Relaxed structures from a DFT study of HI adsorbed on amorphous SiO2 with 4.1 OH per nm²

They can include metastable forms and reference structures, such as a clean host or a free molecule. Learned potentials proposed many of the starting structures, and made any amorphous part.

A slab (H13IO60Si29), relaxed in r2SCAN+rVV10 with the first 34 atoms held:
103
Lattice="12.0481 0 0 -0.1842 12.0409 0 0 0 28" pbc="T T F"
H 6.495 8.504 5
H 1.397 2.37 5.221
H 5.891 4.253 5.189
H 11.44 11.547 5.236
O 0.269 11.591 5.618
O 0.771 2.226 5.933
O 8.161 3.645 6.092
H 10.633 4.226 6.212
Si 6.606 3.958 6.436
Si 6.571 8.685 6.449
Si 0.771 0.764 6.654
O 7.192 10.182 6.744
H 2.94 4.14 6.884
Si 9.444 3.98 7.027
O 5.941 2.668 7.147
O 7.549 7.546 7.092
O 5.076 8.57 7.086
O 2.237 0.405 7.21
O 6.488 5.182 7.481
O 9.145 0.083 7.704
O 11.695 0.874 7.784
O 9.067 5.368 7.81
O 3.884 10.753 7.875
O 9.703 2.679 7.951
Si 7.654 6.183 7.968
Si 7.948 10.878 8
Si 3.326 0.06 8.346
Si 10.2 1.178 8.301
Si 4.285 9.267 8.312
O 8.806 9.659 8.647
O 2.967 8.441 8.835
O 6.863 11.426 9.101
O 5.329 9.28 9.562
O 2.308 11.819 9.685
Si 3.012 4.293 8.33
O 3.003 5.888 8.464
O 4.472 1.164 8.66
Si 5.366 2.515 8.669
O 4.382 3.746 8.988
O 1.802 3.585 9.147
O 7.322 6.419 9.536
Si 2.848 7.021 9.573
O 6.531 2.625 9.807
O 10.356 1.099 9.903
Si 9.197 9.472 10.215
O 1.404 6.798 10.282
O 10.683 9.996 10.498
O 11.733 3.28 10.564
O 4.134 7.027 10.576
Si 1.303 3.309 10.667
O 9.001 7.96 10.716
Si 7.107 11.491 10.704
O 9.046 3.179 10.785
Si 10.456 2.363 10.92
Si 4.96 8.4 10.91
O 7.968 0.862 11.031
Si 7.61 2.434 11.009
Si 7.656 7.081 10.966
Si 2.013 0.28 11.142
O 8.179 10.361 11.105
O 1.955 1.913 11.208
O 0.337 11.781 11.381
O 6.407 7.996 11.491
O 1.712 4.578 11.627
Si 1.184 6.12 11.745
O 5.865 11.325 11.727
O 3.966 9.255 11.849
Si 11.431 10.568 11.811
O 7.942 6.046 12.168
O 2.768 11.621 12.268
O 10.73 1.82 12.411
O 11.723 6.129 12.356
O 0.231 9.306 12.359
O 7.123 2.753 12.519
O 1.971 7.167 12.721
O 10.366 11.211 12.88
Si 3.37 10.274 12.957
Si 1.175 8.448 13.369
H 8 10.381 13.445
Si 5.95 11.276 13.38
Si 10.29 0.686 13.464
Si 8.247 6.449 13.728
O 8.735 0.928 13.802
Si 11.201 6.595 13.845
O 9.71 7.181 13.751
Si 7.375 1.849 13.873
O 2.28 9.498 13.884
O 7.134 10.261 13.854
O 4.572 10.671 13.94
O 6.218 0.727 13.955
H 7.021 8.314 14.14
O 7.115 7.378 14.374
O 0.153 7.755 14.425
O 8.372 5.093 14.621
O 11.229 0.926 14.769
I 1.673 2.784 14.899
H 2.972 3.752 14.893
H 11.847 4.69 14.92
H 9.284 4.928 14.92
O 11.112 5.318 14.85
H 7.565 3.694 15.064
O 7.307 2.757 15.18
H 11.068 0.405 15.557

A slab (H13IO60Si29), relaxed in r2SCAN+rVV10 with the first 34 atoms held:
103
Lattice="12.0481 0 0 -0.1842 12.0409 0 0 0 28" pbc="T T F"
H 6.495 8.504 5
H 1.397 2.37 5.221
H 5.891 4.253 5.189
H 11.44 11.547 5.236
O 0.269 11.591 5.618
O 0.771 2.226 5.933
O 8.161 3.645 6.092
H 10.633 4.226 6.212
Si 6.606 3.958 6.436
Si 6.571 8.685 6.449
Si 0.771 0.764 6.654
O 7.192 10.182 6.744
H 2.94 4.14 6.884
Si 9.444 3.98 7.027
O 5.941 2.668 7.147
O 7.549 7.546 7.092
O 5.076 8.57 7.086
O 2.237 0.405 7.21
O 6.488 5.182 7.481
O 9.145 0.083 7.704
O 11.695 0.874 7.784
O 9.067 5.368 7.81
O 3.884 10.753 7.875
O 9.703 2.679 7.951
Si 7.654 6.183 7.968
Si 7.948 10.878 8
Si 3.326 0.06 8.346
Si 10.2 1.178 8.301
Si 4.285 9.267 8.312
O 8.806 9.659 8.647
O 2.967 8.441 8.835
O 6.863 11.426 9.101
O 5.329 9.28 9.562
O 2.308 11.819 9.685
Si 3.011 4.29 8.33
O 2.992 5.885 8.47
O 4.471 1.165 8.661
Si 5.366 2.516 8.67
O 4.384 3.749 8.987
O 1.805 3.57 9.144
O 7.32 6.419 9.535
Si 2.845 7.022 9.576
O 6.531 2.623 9.809
O 10.355 1.097 9.903
Si 9.197 9.468 10.213
O 1.402 6.808 10.29
O 10.687 9.987 10.49
O 11.732 3.279 10.56
O 4.134 7.027 10.574
Si 1.303 3.308 10.665
O 8.999 7.957 10.715
Si 7.108 11.49 10.704
O 9.046 3.177 10.787
Si 10.457 2.363 10.916
Si 4.96 8.399 10.91
O 7.97 0.86 11.032
Si 7.61 2.432 11.011
Si 7.653 7.079 10.966
Si 2.013 0.28 11.143
O 8.183 10.361 11.104
O 1.946 1.912 11.219
O 0.337 11.777 11.376
O 6.406 7.996 11.49
O 1.709 4.58 11.616
Si 1.184 6.121 11.75
O 5.867 11.323 11.726
O 3.965 9.256 11.847
Si 11.436 10.557 11.801
O 7.938 6.043 12.166
O 2.767 11.622 12.27
O 10.736 1.813 12.406
O 11.724 6.132 12.362
O 0.24 9.301 12.35
O 7.128 2.749 12.523
O 1.974 7.164 12.728
O 10.366 11.199 12.869
Si 3.371 10.275 12.957
Si 10.288 0.672 13.446
Si 1.179 8.447 13.369
H 7.995 10.359 13.422
Si 5.953 11.271 13.379
Si 8.246 6.446 13.725
O 9.706 7.184 13.742
O 8.743 0.921 13.804
Si 11.199 6.604 13.849
O 7.136 10.253 13.849
Si 7.381 1.845 13.876
O 2.281 9.501 13.884
O 4.574 10.67 13.939
O 6.227 0.72 13.957
H 7.02 8.31 14.141
O 7.113 7.374 14.373
O 0.15 7.766 14.425
O 8.375 5.09 14.615
O 11.245 0.9 14.75
H 0.686 2.075 14.868
H 9.284 4.931 14.926
O 11.109 5.337 14.865
H 11.892 4.785 15.019
I 1.904 3.151 15.055
H 7.569 3.69 15.067
O 7.326 2.749 15.185
H 11.095 0.377 15.54

A slab (H13IO60Si29), relaxed in r2SCAN+rVV10 with the first 34 atoms held:
103
Lattice="12.0481 0 0 -0.1842 12.0409 0 0 0 28" pbc="T T F"
H 6.495 8.504 5
H 1.397 2.37 5.221
H 5.891 4.253 5.189
H 11.44 11.547 5.236
O 0.269 11.591 5.618
O 0.771 2.226 5.933
O 8.161 3.645 6.092
H 10.633 4.226 6.212
Si 6.606 3.958 6.436
Si 6.571 8.685 6.449
Si 0.771 0.764 6.654
O 7.192 10.182 6.744
H 2.94 4.14 6.884
Si 9.444 3.98 7.027
O 5.941 2.668 7.147
O 7.549 7.546 7.092
O 5.076 8.57 7.086
O 2.237 0.405 7.21
O 6.488 5.182 7.481
O 9.145 0.083 7.704
O 11.695 0.874 7.784
O 9.067 5.368 7.81
O 3.884 10.753 7.875
O 9.703 2.679 7.951
Si 7.654 6.183 7.968
Si 7.948 10.878 8
Si 3.326 0.06 8.346
Si 10.2 1.178 8.301
Si 4.285 9.267 8.312
O 8.806 9.659 8.647
O 2.967 8.441 8.835
O 6.863 11.426 9.101
O 5.329 9.28 9.562
O 2.308 11.819 9.685
Si 3.02 4.297 8.327
O 3.022 5.893 8.452
O 4.471 1.164 8.659
Si 5.367 2.514 8.67
O 4.386 3.746 8.989
O 1.806 3.601 9.149
O 7.322 6.419 9.536
Si 2.854 7.018 9.566
O 6.528 2.617 9.81
O 10.351 1.095 9.902
Si 9.194 9.472 10.216
O 1.404 6.781 10.261
O 11.723 3.284 10.534
O 10.678 9.999 10.505
O 4.132 7.028 10.577
Si 1.29 3.311 10.658
O 9 7.959 10.717
Si 7.106 11.491 10.704
O 9.04 3.183 10.764
Si 10.449 2.369 10.907
Si 4.96 8.4 10.912
O 7.967 0.859 11.041
Si 7.611 2.433 11.008
Si 7.655 7.079 10.967
Si 2.009 0.283 11.141
O 8.175 10.359 11.104
O 1.938 1.917 11.206
O 0.333 11.784 11.374
O 6.406 7.993 11.493
O 1.679 4.574 11.64
Si 1.171 6.128 11.73
O 5.862 11.322 11.723
O 3.967 9.258 11.848
Si 11.421 10.58 11.815
O 7.945 6.043 12.167
O 11.709 6.147 12.338
O 2.764 11.623 12.266
O 10.725 1.843 12.399
O 0.218 9.318 12.372
O 7.149 2.76 12.523
O 1.96 7.179 12.698
O 10.362 11.233 12.883
Si 3.37 10.279 12.955
Si 1.173 8.455 13.364
Si 5.955 11.27 13.375
Si 10.318 0.715 13.474
H 8.006 10.376 13.451
Si 8.244 6.432 13.729
O 8.769 0.969 13.842
Si 11.204 6.598 13.836
O 9.707 7.164 13.766
O 7.135 10.25 13.847
Si 7.389 1.853 13.875
I 3.817 3.834 13.948
O 2.282 9.499 13.88
O 4.574 10.677 13.937
O 6.245 0.719 13.95
H 7.013 8.29 14.146
O 7.116 7.357 14.387
O 0.158 7.75 14.422
O 8.376 5.069 14.612
O 11.295 0.963 14.739
O 11.136 5.304 14.828
H 9.285 4.901 14.913
H 4.978 3.415 15
H 11.902 4.739 14.961
H 7.553 3.697 15.065
O 7.249 2.771 15.178
H 11.259 0.369 15.489

A slab (H13IO60Si29), relaxed in r2SCAN+rVV10 with the first 34 atoms held:
103
Lattice="12.0481 0 0 -0.1842 12.0409 0 0 0 28" pbc="T T F"
H 6.495 8.504 5
H 1.397 2.37 5.221
H 5.891 4.253 5.189
H 11.44 11.547 5.236
O 0.269 11.591 5.618
O 0.771 2.226 5.933
O 8.161 3.645 6.092
H 10.633 4.226 6.212
Si 6.606 3.958 6.436
Si 6.571 8.685 6.449
Si 0.771 0.764 6.654
O 7.192 10.182 6.744
H 2.94 4.14 6.884
Si 9.444 3.98 7.027
O 5.941 2.668 7.147
O 7.549 7.546 7.092
O 5.076 8.57 7.086
O 2.237 0.405 7.21
O 6.488 5.182 7.481
O 9.145 0.083 7.704
O 11.695 0.874 7.784
O 9.067 5.368 7.81
O 3.884 10.753 7.875
O 9.703 2.679 7.951
Si 7.654 6.183 7.968
Si 7.948 10.878 8
Si 3.326 0.06 8.346
Si 10.2 1.178 8.301
Si 4.285 9.267 8.312
O 8.806 9.659 8.647
O 2.967 8.441 8.835
O 6.863 11.426 9.101
O 5.329 9.28 9.562
O 2.308 11.819 9.685
Si 3.015 4.295 8.332
O 3.011 5.891 8.463
O 4.472 1.164 8.66
Si 5.366 2.515 8.668
O 4.386 3.747 8.988
O 1.809 3.594 9.161
O 7.318 6.417 9.535
Si 2.849 7.021 9.575
O 6.533 2.621 9.806
O 10.348 1.089 9.902
Si 9.201 9.469 10.213
O 1.407 6.786 10.284
O 10.691 9.982 10.491
O 11.732 3.268 10.555
O 4.133 7.031 10.579
Si 1.3 3.309 10.675
O 8.999 7.956 10.712
Si 7.111 11.487 10.705
O 9.05 3.176 10.773
Si 10.457 2.352 10.921
Si 4.96 8.403 10.912
O 7.962 0.86 11.05
Si 7.616 2.436 11
Si 7.652 7.083 10.963
Si 2.013 0.28 11.143
O 8.184 10.36 11.1
O 1.953 1.914 11.221
O 0.338 11.778 11.369
O 6.408 8.001 11.488
O 1.689 4.572 11.652
O 5.869 11.321 11.728
Si 1.178 6.122 11.752
Si 11.43 10.567 11.804
O 3.972 9.26 11.853
O 7.929 6.048 12.168
O 2.771 11.624 12.268
O 10.722 1.813 12.409
O 11.714 6.143 12.361
O 0.234 9.311 12.362
O 7.141 2.771 12.515
O 1.966 7.172 12.723
O 10.357 11.217 12.852
Si 3.374 10.28 12.961
Si 1.177 8.458 13.373
Si 5.96 11.278 13.379
Si 10.329 0.676 13.49
H 8.032 10.424 13.521
Si 8.232 6.477 13.72
O 9.699 7.193 13.735
Si 7.403 1.852 13.849
Si 11.193 6.62 13.845
O 6.249 0.735 13.947
O 8.779 0.977 13.857
O 2.29 9.5 13.886
O 7.144 10.271 13.864
O 4.58 10.685 13.94
H 7.033 8.36 14.136
O 7.107 7.419 14.357
O 0.155 7.763 14.43
O 8.336 5.124 14.628
O 11.286 0.734 14.779
O 11.078 5.351 14.862
H 7.524 3.762 14.966
H 9.225 4.978 14.998
O 7.323 2.809 15.149
H 11.844 4.949 15.273
H 11.022 1.271 15.54
H 8.518 2.63 16.348
I 9.821 2.676 17.395
